Relaxed structures from a DFT study of AlMe2Cl adsorbed on Si(100)-(2×1), with one NH2 and one H on each dimer, and every NH2 on the same side of the row

They can include metastable forms and reference structures, such as a clean host or a free molecule. Learned potentials proposed many of the starting structures, and made any amorphous part.

A slab (AlC2ClH34N4Si56), relaxed in r2SCAN+rVV10 with the first 32 atoms held:
98
Lattice="10.8715 0 0 0 10.8715 0 0 0 32" pbc="T T F"
H 0.806 0.806 5.006
H 6.239 0.804 5
H 1.912 1.912 5.006
H 7.35 1.914 5
H 3.524 3.524 5.006
H 8.957 3.522 5
H 4.63 4.63 5.006
H 10.068 4.632 5
H 0.804 6.239 5
H 6.242 6.242 5.006
H 7.348 7.348 5.006
H 1.914 7.35 5
H 3.522 8.957 5
H 8.959 8.959 5.006
H 4.632 10.068 5
H 10.066 10.066 5.006
Si 0 0 5.928
Si 5.436 0 5.928
Si 2.718 2.718 5.928
Si 8.154 2.718 5.928
Si 0 5.436 5.928
Si 5.436 5.436 5.928
Si 2.718 8.154 5.928
Si 8.154 8.154 5.928
Si 4.077 1.359 7.287
Si 9.513 1.359 7.287
Si 1.359 4.077 7.287
Si 6.795 4.077 7.287
Si 4.077 6.795 7.287
Si 9.513 6.795 7.287
Si 1.359 9.513 7.287
Si 6.795 9.513 7.287
Si 8.131 0.028 8.646
Si 5.465 2.7 8.643
Si 10.843 2.742 8.642
Si 8.167 5.413 8.646
Si 2.698 5.462 8.645
Si 0.027 8.137 8.643
Si 5.413 8.172 8.646
Si 2.74 10.839 8.641
Si 1.347 1.344 9.904
Si 4.093 4.089 9.919
Si 6.783 6.787 9.933
Si 9.518 9.521 9.918
Si 6.8 1.369 10.087
Si 9.501 4.074 10.081
Si 1.367 6.805 10.081
Si 4.075 9.503 10.084
Si 2.74 2.688 11.184
Si 8.171 8.142 11.217
Si 10.867 0.007 11.256
Si 5.427 5.44 11.284
Si 8.151 2.726 11.508
Si 10.869 5.441 11.453
Si 2.728 8.145 11.506
Si 5.442 10.865 11.464
Si 1.444 3.981 12.626
Si 4.012 1.428 12.7
Si 9.447 6.865 12.718
Si 6.885 9.432 12.682
Si 1.285 9.586 12.733
Si 9.585 1.295 12.764
Si 6.721 4.16 12.773
Si 4.162 6.737 12.806
Si 2.221 0.517 13.929
Si 0.538 2.249 13.944
Si 3.199 4.878 13.911
Si 10.354 8.668 13.932
Si 4.928 3.188 13.964
Si 7.666 5.964 13.973
Si 5.984 7.708 14.011
Si 8.619 10.378 13.966
H 2.598 0.161 15.335
H 5.263 2.731 15.338
H 8.125 5.593 15.344
H 10.737 8.276 15.327
N 8 10.833 15.513
N 0.286 2.858 15.575
H 1.651 4.57 15.639
N 2.454 5.216 15.556
H 2.054 6.154 15.555
N 5.744 8.369 15.598
H 5.157 9.19 15.666
H 10.252 3.257 15.787
H 7.446 10.131 15.992
H 8.586 0.464 16.163
H 0.586 2.273 16.344
H 5.52 7.707 16.334
Cl 5.49 5.326 16.803
H 3.145 2.43 16.901
Al 3.389 4.975 17.315
C 3.06 3.094 17.768
H 2.872 7.424 17.942
H 2.063 2.948 18.199
C 2.679 6.445 18.396
H 3.777 2.727 18.508
H 1.596 6.372 18.545
H 3.128 6.474 19.393

A slab (AlC2ClH34N4Si56), relaxed in r2SCAN+rVV10 with the first 32 atoms held:
98
Lattice="10.8715 0 0 0 10.8715 0 0 0 32" pbc="T T F"
H 0.806 0.806 5.006
H 6.239 0.804 5
H 1.912 1.912 5.006
H 7.35 1.914 5
H 3.524 3.524 5.006
H 8.957 3.522 5
H 4.63 4.63 5.006
H 10.068 4.632 5
H 0.804 6.239 5
H 6.242 6.242 5.006
H 7.348 7.348 5.006
H 1.914 7.35 5
H 3.522 8.957 5
H 8.959 8.959 5.006
H 4.632 10.068 5
H 10.066 10.066 5.006
Si 0 0 5.928
Si 5.436 0 5.928
Si 2.718 2.718 5.928
Si 8.154 2.718 5.928
Si 0 5.436 5.928
Si 5.436 5.436 5.928
Si 2.718 8.154 5.928
Si 8.154 8.154 5.928
Si 4.077 1.359 7.287
Si 9.513 1.359 7.287
Si 1.359 4.077 7.287
Si 6.795 4.077 7.287
Si 4.077 6.795 7.287
Si 9.513 6.795 7.287
Si 1.359 9.513 7.287
Si 6.795 9.513 7.287
Si 8.132 0.027 8.644
Si 5.463 2.703 8.644
Si 10.842 2.742 8.642
Si 8.164 5.415 8.647
Si 2.699 5.461 8.644
Si 0.029 8.135 8.642
Si 5.412 8.173 8.648
Si 2.742 10.837 8.639
Si 1.35 1.343 9.9
Si 4.092 4.094 9.924
Si 6.781 6.789 9.937
Si 9.521 9.518 9.913
Si 6.797 1.367 10.083
Si 9.497 4.075 10.08
Si 1.371 6.805 10.082
Si 4.074 9.504 10.088
Si -0.001 0.003 11.248
Si 2.738 2.687 11.183
Si 8.171 8.148 11.216
Si 5.42 5.45 11.295
Si 10.869 5.442 11.449
Si 8.146 2.722 11.503
Si 2.729 8.145 11.512
Si 5.444 10.865 11.466
Si 1.442 3.981 12.623
Si 9.595 1.298 12.749
Si 4.009 1.428 12.701
Si 9.447 6.864 12.714
Si 6.902 9.449 12.686
Si 1.282 9.584 12.735
Si 6.714 4.155 12.772
Si 4.168 6.757 12.83
Si 2.222 0.511 13.931
Si 0.544 2.242 13.939
Si 3.187 4.894 13.908
Si 10.354 8.659 13.94
Si 4.91 3.199 13.967
Si 7.67 5.952 13.965
Si 6.022 7.717 14.013
Si 8.657 10.387 13.975
H 2.6 0.163 15.337
H 5.242 2.745 15.347
H 8.117 5.582 15.342
H 1.661 5.931 15.338
H 10.736 8.264 15.333
N 2.373 5.221 15.521
N 0.326 2.824 15.586
N 5.89 8.368 15.613
N 8.302 10.852 15.604
H 10.408 3.443 15.731
H 1.828 4.373 15.747
H 5.321 9.2 15.717
H 7.935 0.908 15.765
H 3.018 8.207 16.079
H 7.787 10.176 16.156
H 0.294 2.108 16.303
H 5.656 7.703 16.342
Cl 5.347 5.364 16.844
C 2.898 7.81 17.095
Al 3.243 5.875 17.197
H 1.87 8.035 17.4
H 3.547 8.406 17.745
H 2.652 3.71 18.453
C 2.456 4.776 18.608
H 1.369 4.9 18.669
H 2.853 5.027 19.596

A slab (AlC2ClH34N4Si56), relaxed in r2SCAN+rVV10 with the first 32 atoms held:
98
Lattice="10.8715 0 0 0 10.8715 0 0 0 32" pbc="T T F"
H 0.806 0.806 5.006
H 6.239 0.804 5
H 1.912 1.912 5.006
H 7.35 1.914 5
H 3.524 3.524 5.006
H 8.957 3.522 5
H 4.63 4.63 5.006
H 10.068 4.632 5
H 0.804 6.239 5
H 6.242 6.242 5.006
H 7.348 7.348 5.006
H 1.914 7.35 5
H 3.522 8.957 5
H 8.959 8.959 5.006
H 4.632 10.068 5
H 10.066 10.066 5.006
Si 0 0 5.928
Si 5.436 0 5.928
Si 2.718 2.718 5.928
Si 8.154 2.718 5.928
Si 0 5.436 5.928
Si 5.436 5.436 5.928
Si 2.718 8.154 5.928
Si 8.154 8.154 5.928
Si 4.077 1.359 7.287
Si 9.513 1.359 7.287
Si 1.359 4.077 7.287
Si 6.795 4.077 7.287
Si 4.077 6.795 7.287
Si 9.513 6.795 7.287
Si 1.359 9.513 7.287
Si 6.795 9.513 7.287
Si 8.132 0.027 8.644
Si 5.463 2.703 8.644
Si 10.843 2.742 8.642
Si 8.164 5.415 8.647
Si 2.699 5.461 8.644
Si 0.03 8.135 8.642
Si 5.412 8.173 8.648
Si 2.742 10.837 8.639
Si 1.35 1.342 9.9
Si 4.092 4.094 9.924
Si 6.782 6.789 9.938
Si 9.521 9.518 9.913
Si 6.797 1.367 10.083
Si 9.498 4.075 10.08
Si 1.372 6.804 10.082
Si 4.074 9.504 10.088
Si 0 0.003 11.248
Si 2.738 2.686 11.183
Si 8.172 8.147 11.216
Si 5.42 5.45 11.296
Si 10.87 5.441 11.449
Si 8.147 2.721 11.502
Si 2.73 8.144 11.512
Si 5.445 10.864 11.466
Si 1.443 3.981 12.625
Si 9.595 1.297 12.749
Si 4.009 1.427 12.701
Si 9.448 6.863 12.713
Si 6.902 9.448 12.686
Si 1.283 9.584 12.735
Si 6.716 4.154 12.772
Si 4.169 6.757 12.832
Si 2.223 0.509 13.931
Si 0.545 2.241 13.94
Si 3.189 4.893 13.909
Si 10.355 8.659 13.94
Si 4.912 3.197 13.967
Si 7.673 5.95 13.964
Si 6.025 7.715 14.014
Si 8.658 10.386 13.975
H 2.602 0.162 15.337
H 5.243 2.743 15.347
H 8.12 5.58 15.341
H 1.664 5.926 15.342
H 10.737 8.263 15.332
N 2.379 5.217 15.524
N 0.328 2.822 15.587
N 5.898 8.365 15.614
N 8.304 10.852 15.605
H 10.411 3.443 15.731
H 5.33 9.197 15.72
H 7.936 0.908 15.765
H 1.835 4.368 15.752
H 3.031 8.202 16.065
H 7.79 10.175 16.157
H 0.294 2.106 16.304
H 5.665 7.7 16.343
Cl 5.355 5.357 16.843
C 2.911 7.811 17.083
Al 3.253 5.876 17.195
H 1.882 8.038 17.387
H 3.559 8.41 17.73
H 2.638 3.714 18.442
C 2.471 4.783 18.614
H 1.389 4.931 18.703
H 2.899 5.011 19.594

A slab (AlC2ClH34N4Si56), relaxed in r2SCAN+rVV10 with the first 32 atoms held:
98
Lattice="10.8715 0 0 0 10.8715 0 0 0 32" pbc="T T F"
H 0.806 0.806 5.006
H 6.239 0.804 5
H 1.912 1.912 5.006
H 7.35 1.914 5
H 3.524 3.524 5.006
H 8.957 3.522 5
H 4.63 4.63 5.006
H 10.068 4.632 5
H 0.804 6.239 5
H 6.242 6.242 5.006
H 7.348 7.348 5.006
H 1.914 7.35 5
H 3.522 8.957 5
H 8.959 8.959 5.006
H 4.632 10.068 5
H 10.066 10.066 5.006
Si 0 0 5.928
Si 5.436 0 5.928
Si 2.718 2.718 5.928
Si 8.154 2.718 5.928
Si 0 5.436 5.928
Si 5.436 5.436 5.928
Si 2.718 8.154 5.928
Si 8.154 8.154 5.928
Si 4.077 1.359 7.287
Si 9.513 1.359 7.287
Si 1.359 4.077 7.287
Si 6.795 4.077 7.287
Si 4.077 6.795 7.287
Si 9.513 6.795 7.287
Si 1.359 9.513 7.287
Si 6.795 9.513 7.287
Si 8.132 0.027 8.644
Si 5.463 2.703 8.644
Si 10.843 2.742 8.642
Si 8.164 5.415 8.647
Si 2.699 5.461 8.644
Si 0.029 8.135 8.642
Si 5.412 8.173 8.648
Si 2.742 10.837 8.639
Si 1.35 1.343 9.9
Si 4.092 4.093 9.924
Si 6.782 6.789 9.937
Si 9.52 9.518 9.914
Si 6.797 1.367 10.083
Si 9.498 4.075 10.08
Si 1.371 6.804 10.082
Si 4.074 9.504 10.088
Si -0.001 0.003 11.248
Si 2.738 2.687 11.182
Si 8.171 8.147 11.217
Si 5.421 5.449 11.295
Si 10.869 5.441 11.449
Si 8.147 2.722 11.503
Si 2.729 8.144 11.512
Si 5.445 10.864 11.466
Si 1.443 3.981 12.624
Si 9.595 1.297 12.75
Si 4.009 1.427 12.699
Si 9.447 6.864 12.713
Si 6.901 9.448 12.687
Si 1.283 9.584 12.735
Si 6.716 4.154 12.773
Si 4.168 6.755 12.829
Si 2.223 0.51 13.93
Si 0.545 2.242 13.939
Si 3.189 4.892 13.909
Si 10.355 8.659 13.94
Si 4.912 3.196 13.966
Si 7.671 5.952 13.966
Si 6.02 7.716 14.014
Si 8.657 10.386 13.975
H 2.602 0.163 15.336
H 5.242 2.739 15.345
H 8.121 5.582 15.341
H 10.738 8.263 15.332
H 1.683 5.942 15.352
N 2.383 5.216 15.525
N 0.327 2.826 15.585
N 5.878 8.367 15.613
N 8.3 10.85 15.605
H 10.407 3.443 15.73
H 1.823 4.375 15.743
H 5.312 9.199 15.715
H 7.934 0.907 15.766
H 3.019 8.185 16.171
H 7.784 10.174 16.156
H 0.3 2.113 16.305
H 5.643 7.702 16.343
Cl 5.372 5.349 16.83
Al 3.265 5.824 17.213
C 2.91 7.759 17.175
H 1.884 7.972 17.497
H 3.564 8.336 17.836
H 2.698 3.607 18.381
C 2.506 4.664 18.591
H 1.421 4.784 18.68
H 2.925 4.867 19.58
